Relaxed structures from a DFT study of N on Se's site in free-standing monolayer WSe2 (2H) under 2% biaxial tension

They can include metastable forms and reference structures, such as a clean host or a free molecule. Learned potentials proposed many of the starting structures, and made any amorphous part.

A slab (NSe71W36, charge -2, net moment 1 μB), relaxed in r2SCAN+rVV10:
108
Lattice="20.191 0 0 -10.0955 17.4859 0 0 0 19" pbc="T T F"
Se 0 1.941 7.691
Se 6.725 1.944 8.013
Se 10.096 1.944 8.028
Se 13.467 1.944 8.014
Se 3.353 1.958 7.976
Se 16.838 1.957 7.975
Se -1.687 4.837 7.977
Se 1.69 4.837 7.977
Se 5.055 4.86 8.006
Se 8.415 4.856 8.029
Se 11.777 4.856 8.029
Se 15.138 4.86 8.007
Se -3.364 7.765 8.013
Se 0.001 7.765 7.999
Se 3.365 7.765 8.013
Se 6.73 7.772 8.03
Se 10.096 7.77 8.034
Se 13.463 7.772 8.03
Se -5.048 10.684 8.028
Se -1.682 10.682 8.023
Se 1.683 10.682 8.023
Se 5.049 10.683 8.028
Se 8.412 10.685 8.03
Se 11.78 10.685 8.031
Se -6.735 13.604 8.014
Se -3.368 13.6 8.024
Se 0 13.598 8.024
Se 3.369 13.6 8.024
Se 6.735 13.604 8.014
Se 10.096 13.593 8.007
Se -8.432 16.519 7.977
Se -5.052 16.516 7.999
Se -1.684 16.515 8.023
Se 1.684 16.515 8.023
Se 5.052 16.515 7.998
Se 8.433 16.518 7.977
W -1.531 2.825 9.549
W 1.53 2.824 9.55
W 3.345 0.013 9.613
W 16.846 0.011 9.612
W 0 0.175 9.55
W 5.032 2.922 9.637
W 15.16 2.921 9.637
W 0.001 5.802 9.613
W 3.365 5.81 9.638
W 16.828 5.81 9.638
W 8.428 14.583 9.638
W 11.764 14.583 9.638
W 6.715 0.002 9.651
W 10.096 -0.001 9.662
W 13.476 0.002 9.651
W 8.403 2.91 9.664
W 11.788 2.91 9.664
W 6.726 5.824 9.662
W 10.096 5.826 9.67
W 13.467 5.824 9.662
W -5.038 8.737 9.664
W -1.679 8.726 9.652
W 1.68 8.727 9.652
W 5.039 8.736 9.664
W 8.412 8.742 9.67
W 11.78 8.742 9.67
W -6.729 11.667 9.664
W -3.365 11.655 9.663
W 0 11.653 9.661
W 3.366 11.655 9.663
W 6.73 11.667 9.664
W 10.096 11.664 9.662
W -5.059 14.583 9.652
W -1.684 14.572 9.661
W 1.684 14.572 9.661
W 5.06 14.583 9.652
N -0.001 1.943 10.518
Se 3.264 1.959 11.237
Se 16.928 1.958 11.237
Se -1.644 4.759 11.237
Se 1.646 4.759 11.237
Se -8.477 16.595 11.238
Se 8.477 16.595 11.238
Se 6.698 1.943 11.291
Se 10.096 1.941 11.3
Se 13.494 1.943 11.291
Se 5.029 4.845 11.288
Se 15.163 4.844 11.288
Se 8.407 4.852 11.304
Se 11.786 4.852 11.304
Se -3.349 7.743 11.293
Se 0.001 7.727 11.278
Se 3.351 7.742 11.293
Se 6.723 7.767 11.303
Se 10.096 7.77 11.309
Se 13.47 7.767 11.303
Se -5.046 10.685 11.301
Se -1.68 10.672 11.295
Se 1.681 10.672 11.295
Se 5.047 10.685 11.301
Se 8.413 10.694 11.303
Se 11.78 10.694 11.303
Se -6.746 13.627 11.292
Se -3.376 13.607 11.294
Se 0 13.598 11.299
Se 3.376 13.607 11.294
Se 6.747 13.627 11.291
Se 10.096 13.622 11.288
Se -5.085 16.535 11.278
Se -1.694 16.519 11.295
Se 1.694 16.519 11.295
Se 5.085 16.535 11.278

A slab (NSe71W36, charge +1), relaxed in rev-vdW-DF2:
108
Lattice="20.2228 0 0 -10.1114 17.5135 0 0 0 19" pbc="T T F"
Se 0 1.946 7.677
Se 3.374 1.945 7.968
Se 6.749 1.942 7.996
Se 10.112 1.948 8.002
Se 13.475 1.942 7.996
Se 16.85 1.946 7.968
Se -1.686 4.868 7.968
Se 1.687 4.868 7.968
Se 5.057 4.866 7.992
Se 8.427 4.866 8.004
Se 11.795 4.866 8.004
Se 15.165 4.866 7.992
Se -3.371 7.792 7.996
Se 0 7.803 7.976
Se 3.371 7.793 7.996
Se 6.742 7.784 8.004
Se 10.111 7.784 8.008
Se 13.48 7.784 8.004
Se -5.057 10.702 8.002
Se -1.686 10.709 7.997
Se 1.686 10.709 7.997
Se 5.057 10.702 8.002
Se 8.427 10.701 8.004
Se 11.796 10.701 8.004
Se -6.734 13.617 7.996
Se -3.366 13.618 7.997
Se 0 13.621 7.997
Se 3.366 13.618 7.997
Se 6.734 13.617 7.996
Se 10.111 13.62 7.992
Se -8.424 16.538 7.968
Se -5.039 16.531 7.976
Se -1.68 16.538 7.997
Se 1.68 16.538 7.997
Se 5.039 16.531 7.976
Se 8.424 16.538 7.968
W 0 0.145 9.559
W -1.559 2.846 9.559
W 1.56 2.846 9.559
W 5.046 2.911 9.637
W 15.178 2.912 9.637
W -3.359 5.832 9.637
W 0 5.843 9.618
W 3.359 5.833 9.637
W -1.68 8.757 9.65
W 1.68 8.757 9.65
W -8.425 14.608 9.637
W -5.053 14.599 9.65
W 5.054 14.599 9.65
W 8.425 14.608 9.637
W -6.736 17.511 9.618
W -3.373 17.509 9.65
W 3.373 17.509 9.649
W 6.736 17.511 9.618
W 10.111 0.001 9.658
W 8.425 2.918 9.66
W 11.798 2.918 9.66
W 6.734 5.834 9.658
W 10.111 5.837 9.665
W 13.489 5.834 9.658
W -5.055 8.756 9.66
W 5.055 8.756 9.66
W 8.425 8.757 9.665
W 11.798 8.757 9.665
W -6.741 11.677 9.66
W -3.372 11.675 9.658
W 0 11.677 9.657
W 3.372 11.675 9.658
W 6.741 11.677 9.66
W 10.112 11.684 9.659
W -1.684 14.594 9.657
W 1.684 14.594 9.657
N 0 1.946 10.427
Se 3.298 1.945 11.249
Se 16.926 1.945 11.249
Se -1.648 4.802 11.249
Se 1.648 4.802 11.249
Se -8.462 16.604 11.249
Se 8.462 16.604 11.249
Se 6.727 1.94 11.306
Se 10.112 1.945 11.319
Se 13.497 1.941 11.305
Se 5.036 4.853 11.301
Se 8.421 4.862 11.319
Se 11.802 4.862 11.319
Se 15.186 4.854 11.301
Se -3.359 7.774 11.305
Se 0 7.773 11.302
Se 3.359 7.774 11.306
Se 6.736 7.78 11.319
Se 10.111 7.784 11.323
Se 13.487 7.78 11.319
Se -5.055 10.703 11.319
Se -1.684 10.701 11.314
Se 1.684 10.701 11.314
Se 5.055 10.703 11.319
Se 8.427 10.709 11.319
Se 11.796 10.709 11.32
Se -6.744 13.637 11.306
Se -3.372 13.624 11.314
Se 0 13.621 11.316
Se 3.372 13.624 11.313
Se 6.744 13.637 11.306
Se 10.111 13.644 11.301
Se -5.065 16.546 11.302
Se -1.688 16.54 11.314
Se 1.688 16.54 11.313
Se 5.065 16.546 11.302

A slab (NSe71W36, net moment 1 μB), relaxed in rev-vdW-DF2:
108
Lattice="20.2228 0 0 -10.1114 17.5135 0 0 0 19" pbc="T T F"
Se 0 1.946 7.679
Se 6.742 1.945 7.992
Se 10.112 1.948 8.002
Se 13.481 1.945 7.992
Se 3.367 1.952 7.958
Se 16.856 1.951 7.959
Se -1.688 4.859 7.959
Se 1.688 4.859 7.958
Se 5.058 4.866 7.986
Se 8.427 4.865 8.004
Se 11.796 4.865 8.004
Se 15.165 4.866 7.986
Se -3.37 7.785 7.992
Se 0 7.793 7.973
Se 3.37 7.786 7.992
Se 6.741 7.784 8.004
Se 10.112 7.784 8.008
Se 13.482 7.784 8.004
Se -5.057 10.702 8.002
Se -1.686 10.705 7.997
Se 1.686 10.705 7.997
Se 5.057 10.702 8.002
Se 8.426 10.702 8.004
Se 11.797 10.702 8.004
Se -6.739 13.621 7.992
Se -3.369 13.62 7.997
Se 0 13.622 7.998
Se 3.369 13.62 7.997
Se 6.739 13.621 7.992
Se 10.111 13.619 7.986
Se -8.433 16.541 7.959
Se -5.048 16.536 7.974
Se -1.683 16.54 7.997
Se 1.683 16.54 7.997
Se 5.048 16.536 7.973
Se 8.432 16.541 7.958
W 3.364 0.004 9.611
W 6.732 -0.001 9.646
W 13.49 -0.001 9.646
W 16.858 0.003 9.611
W 0 0.153 9.551
W -1.552 2.842 9.551
W 1.552 2.842 9.551
W 5.041 2.918 9.633
W 15.182 2.918 9.633
W -3.362 5.825 9.633
W 0 5.831 9.611
W 3.363 5.826 9.633
W -1.68 8.75 9.647
W 1.68 8.75 9.646
W -8.433 14.608 9.633
W -5.059 14.602 9.647
W 5.059 14.602 9.646
W 8.433 14.608 9.633
W 10.111 0.001 9.656
W 8.421 2.916 9.658
W 11.802 2.916 9.658
W 6.734 5.834 9.656
W 10.111 5.837 9.664
W 13.489 5.834 9.656
W -5.051 8.754 9.658
W 5.051 8.754 9.658
W 8.425 8.757 9.664
W 11.798 8.757 9.664
W -6.741 11.681 9.658
W -3.372 11.675 9.657
W 0 11.675 9.655
W 3.372 11.675 9.656
W 6.741 11.681 9.658
W 10.112 11.683 9.656
W -1.686 14.595 9.655
W 1.686 14.595 9.655
N -0.001 1.946 10.469
Se 3.285 1.951 11.248
Se 16.938 1.951 11.249
Se -1.646 4.788 11.249
Se 1.647 4.788 11.248
Se -8.474 16.612 11.248
Se 8.473 16.612 11.248
Se 6.718 1.944 11.303
Se 10.112 1.946 11.315
Se 13.505 1.943 11.303
Se 5.035 4.853 11.3
Se 8.419 4.861 11.316
Se 11.803 4.861 11.316
Se 15.188 4.853 11.3
Se -3.357 7.765 11.303
Se 0 7.758 11.295
Se 3.357 7.765 11.303
Se 6.734 7.78 11.316
Se 10.111 7.784 11.321
Se 13.488 7.78 11.317
Se -5.055 10.703 11.315
Se -1.684 10.695 11.31
Se 1.684 10.695 11.309
Se 5.055 10.703 11.315
Se 8.426 10.71 11.316
Se 11.796 10.71 11.316
Se -6.751 13.643 11.303
Se -3.376 13.626 11.309
Se 0 13.622 11.313
Se 3.376 13.626 11.309
Se 6.751 13.643 11.303
Se 10.111 13.646 11.3
Se -1.692 16.543 11.309
Se 1.692 16.543 11.309
Se -5.078 16.553 11.295
Se 5.078 16.553 11.295

A slab (NSe71W36, charge -1), relaxed in rev-vdW-DF2:
108
Lattice="20.2228 0 0 -10.1114 17.5135 0 0 0 19" pbc="T T F"
Se -0.002 1.947 7.679
Se 6.736 1.947 7.991
Se 10.113 1.947 8.004
Se 13.488 1.948 7.994
Se 3.357 1.961 7.957
Se 16.865 1.96 7.959
Se -1.69 4.848 7.959
Se 1.691 4.847 7.958
Se 5.062 4.869 7.983
Se 8.428 4.864 8.006
Se 11.797 4.863 8.007
Se 15.163 4.868 7.986
Se -3.368 7.778 7.993
Se 0 7.781 7.978
Se 3.369 7.779 7.992
Se 6.74 7.786 8.006
Se 10.112 7.784 8.01
Se 13.484 7.785 8.007
Se -5.056 10.702 8.004
Se -1.685 10.701 8.001
Se 1.686 10.701 8.001
Se 5.057 10.703 8.004
Se 8.425 10.703 8.006
Se 11.799 10.703 8.006
Se -6.744 13.625 7.991
Se -3.372 13.622 8
Se 0.001 13.622 8.001
Se 3.373 13.623 8.001
Se 6.744 13.626 7.993
Se 10.111 13.615 7.984
Se -8.446 16.545 7.956
Se -5.059 16.543 7.975
Se -1.686 16.542 8
Se 1.688 16.542 8.001
Se 5.059 16.542 7.978
Se 8.443 16.545 7.958
W 3.352 0.011 9.609
W 6.727 0.002 9.646
W 13.496 0.002 9.649
W 16.87 0.01 9.613
W -0.001 0.171 9.552
W -1.538 2.834 9.553
W 1.536 2.834 9.552
W 5.04 2.927 9.633
W 15.184 2.927 9.637
W 0.001 5.818 9.612
W 3.37 5.821 9.634
W 16.855 5.821 9.637
W -1.679 8.744 9.649
W 1.68 8.744 9.648
W -5.064 14.606 9.646
W 5.064 14.606 9.649
W 8.441 14.604 9.635
W 11.782 14.605 9.633
W 10.112 0.001 9.658
W 8.419 2.914 9.658
W 11.805 2.914 9.66
W 6.736 5.835 9.656
W 10.112 5.836 9.665
W 13.488 5.835 9.658
W -5.047 8.753 9.66
W 5.048 8.753 9.659
W 8.425 8.758 9.664
W 11.799 8.758 9.665
W -6.74 11.685 9.658
W -3.371 11.676 9.658
W 0 11.674 9.657
W 3.371 11.675 9.658
W 6.741 11.685 9.659
W 10.112 11.682 9.657
W -1.687 14.596 9.656
W 1.687 14.596 9.657
N -0.001 1.946 10.522
Se 6.71 1.946 11.304
Se 10.111 1.945 11.315
Se 13.513 1.946 11.307
Se 3.272 1.961 11.252
Se 16.952 1.96 11.256
Se -1.647 4.772 11.255
Se 1.65 4.772 11.254
Se 5.038 4.854 11.302
Se 8.42 4.86 11.316
Se 11.804 4.86 11.317
Se 15.186 4.854 11.304
Se 0.001 7.744 11.295
Se -3.355 7.758 11.306
Se 3.356 7.757 11.306
Se 6.734 7.78 11.316
Se 10.112 7.784 11.321
Se 13.49 7.781 11.317
Se -5.055 10.704 11.314
Se -1.684 10.692 11.309
Se 1.684 10.691 11.309
Se 5.055 10.703 11.315
Se 8.426 10.711 11.316
Se 11.798 10.712 11.316
Se -6.756 13.649 11.304
Se -3.38 13.63 11.308
Se 0 13.622 11.313
Se 3.38 13.629 11.31
Se 6.757 13.648 11.306
Se 10.112 13.643 11.302
Se -1.697 16.546 11.308
Se 1.696 16.545 11.309
Se -8.488 16.619 11.252
Se -5.091 16.561 11.292
Se 5.09 16.56 11.295
Se 8.488 16.618 11.254
